Relaxed surfaces of NaN5Sc5 (P4/mmm)

Miller indices refer to the conventional cell with roughly a = 3.2 Å, c = 14.2 Å. A slab's termination, or an adsorbate's site, needn't be the most stable one. Unless it was free, the lattice is the bulk crystal's, which may come from another functional.

A (001) slab (10 N, 2 Na and 10 Sc atoms), relaxed in r2SCAN:
22
Lattice="4.4815 0 0 0 4.4815 0 0 0 29.0164" pbc="T T F"
Na 0 0 7.364
N 0 0 9.943
Sc 2.241 0 10.077
Sc 0 2.241 10.077
N 2.241 2.241 10.077
N 2.241 0 12.241
N 0 2.241 12.241
Sc 0 0 12.277
Sc 2.241 2.241 12.26
N 0 0 14.488
Sc 2.241 0 14.508
Sc 0 2.241 14.508
N 2.241 2.241 14.528
Sc 2.241 2.241 16.739
Sc 0 0 16.756
N 2.241 0 16.776
N 0 2.241 16.776
N 0 0 18.94
Sc 2.241 0 18.939
Sc 0 2.241 18.939
N 2.241 2.241 19.074
Na 2.241 2.241 21.652

A (001) slab (5 N, 1 Na and 5 Sc atoms), relaxed in r2SCAN with the first 4 atoms held:
11
Lattice="3.1689 0 0 0 3.1689 0 0 0 26.4599" pbc="T T F"
N 0 0 11.952
Sc 1.584 1.584 11.952
Sc 0 0 14.189
N 1.584 1.584 14.218
N 0 0 7.501
Sc 1.584 1.584 7.508
Sc 0 0 9.695
N 1.584 1.584 9.696
N 0 0 16.448
Sc 1.584 1.584 16.384
Na 0 0 19.124
